Relaxed surfaces of InAl2P3 (Imm2)

Miller indices refer to the conventional cell with roughly a = 4.0 Å, b = 11.9 Å, c = 5.6 Å. A slab's termination, or an adsorbate's site, needn't be the most stable one. Unless it was free, the lattice is the bulk crystal's, which may come from another functional.

A (010) slab (6 Al, 3 In and 9 P atoms), relaxed in r2SCAN with the first 6 atoms held:
18
Lattice="3.9657 0 0 0 5.6175 0 0 0 30.1887" pbc="T T F"
P 0 1.239 13.123
In 1.983 2.81 13.123
Al 0 5.615 15.135
P 1.983 4.287 15.213
P 0 1.478 16.987
Al 1.983 2.806 17.065
P 1.983 3.865 6.965
In 0 5.209 7.599
Al 1.983 2.811 9.086
P 0 1.482 9.272
P 1.983 4.261 11.01
Al 0 5.604 11.13
In 0 5.601 19.05
P 1.983 4.02 19.096
P 0 1.484 21.152
Al 1.983 2.814 21.163
Al 0 5.242 22.544
P 1.983 4.156 23.099

A (100) slab (12 Al, 6 In and 18 P atoms), relaxed in r2SCAN:
36
Lattice="5.6175 0 0 0 11.9068 0 0 0 24.2542" pbc="T T F"
P 1.275 5.953 6.893
P 1.527 2.127 7.027
P 1.527 9.78 7.027
In 0.302 0 7.547
Al 0.299 3.99 7.638
Al 0.299 7.917 7.638
In 2.714 5.953 9.018
P 3.951 0 9.111
Al 2.706 2.02 9.073
Al 2.706 9.887 9.073
P 4.189 3.876 9.207
P 4.189 8.031 9.207
P 1.403 2.09 11.098
P 1.181 5.953 11.098
P 1.403 9.817 11.098
In 5.526 0 11.151
Al 5.535 3.95 11.188
Al 5.535 7.957 11.188
Al 2.726 2.003 13.066
In 2.717 5.953 13.103
Al 2.726 9.903 13.066
P 3.99 0 13.157
P 4.212 3.863 13.156
P 4.212 8.043 13.156
P 1.38 2.078 15.047
P 1.38 9.829 15.047
P 1.142 5.953 15.143
In 5.523 0 15.236
Al 5.515 3.934 15.182
Al 5.515 7.973 15.182
Al 3.108 1.963 16.617
Al 3.108 9.943 16.617
In 3.111 5.953 16.707
P 4.336 3.827 17.227
P 4.336 8.08 17.227
P 4.084 0 17.361

A (132) slab (12 Al, 6 In and 18 P atoms), relaxed in r2SCAN with the first 12 atoms held:
36
Lattice="6.8748 0 0 0.0075 9.7192 0 0 0 24.4858" pbc="T T F"
P 5.801 5.762 11.14
Al 3.415 -0.001 11.241
P 3.318 2.385 11.256
In 5.73 3.236 11.258
Al 1.175 6.478 11.268
P 1.213 8.864 11.361
P 4.657 9 13.125
Al 2.271 3.236 13.226
P 2.174 5.622 13.241
In 4.587 6.473 13.243
P 0.062 2.382 13.346
Al 0.031 9.716 13.253
P 1.167 9.035 6.943
P 5.494 5.719 7.137
P 3.374 2.491 7.241
In 0.897 6.65 7.641
Al 3.135 0.232 7.728
Al 5.389 3.493 7.76
P 0.088 2.498 9.146
Al 2.343 3.232 9.233
Al 4.588 6.464 9.195
In 0.053 9.683 9.173
P 4.501 8.858 9.276
P 2.384 5.61 9.403
P 3.513 2.518 15.119
P 1.07 8.835 15.197
Al 5.773 3.182 15.307
P 5.819 5.579 15.331
Al 1.165 6.457 15.282
In 3.469 9.71 15.289
Al 6.54 0.146 16.754
In 1.959 3.503 16.83
Al 4.332 6.685 16.759
P 2.218 5.931 17.338
P 6.654 2.384 17.358
P 4.579 8.881 17.443

A (011) slab (12 Al, 6 In and 18 P atoms), relaxed in r2SCAN with the first 12 atoms held:
36
Lattice="6.8748 0 0 -2.2875 7.5943 0 0 0 28.1602" pbc="T T F"
In 2.296 0.691 12.25
In 1.152 4.489 12.25
P 4.708 1.418 12.694
P 3.564 5.215 12.694
Al 4.611 3.46 13.928
Al 3.468 7.257 13.928
P 1.09 0.328 14.477
P -0.054 4.125 14.477
Al 1.128 2.41 15.645
Al -0.016 6.208 15.645
P 3.377 3.088 15.91
P 2.233 6.885 15.91
P 2.646 0.758 7.457
P 1.493 4.63 7.462
In 0.184 0.653 7.591
In -0.603 3.334 7.558
Al 2.393 2.787 8.713
Al 1.158 6.564 8.761
P 4.546 3.468 9.449
P 3.373 7.203 9.455
Al 5.734 1.721 10.576
Al 4.615 5.542 10.566
P 1.131 2.411 10.815
P -0.019 6.208 10.845
In 4.604 1.396 17.261
In 3.496 5.184 17.284
P 0.132 2.148 17.723
P -0.995 5.882 17.934
Al 0.985 0.409 19.042
Al 0.065 4.042 19.134
P 3.229 0.997 19.503
P 2.351 4.844 19.68
Al 3.865 3.094 20.246
Al 2.588 7.147 20.242
P 6.625 0.791 21.083
P -0.872 2.98 21.098
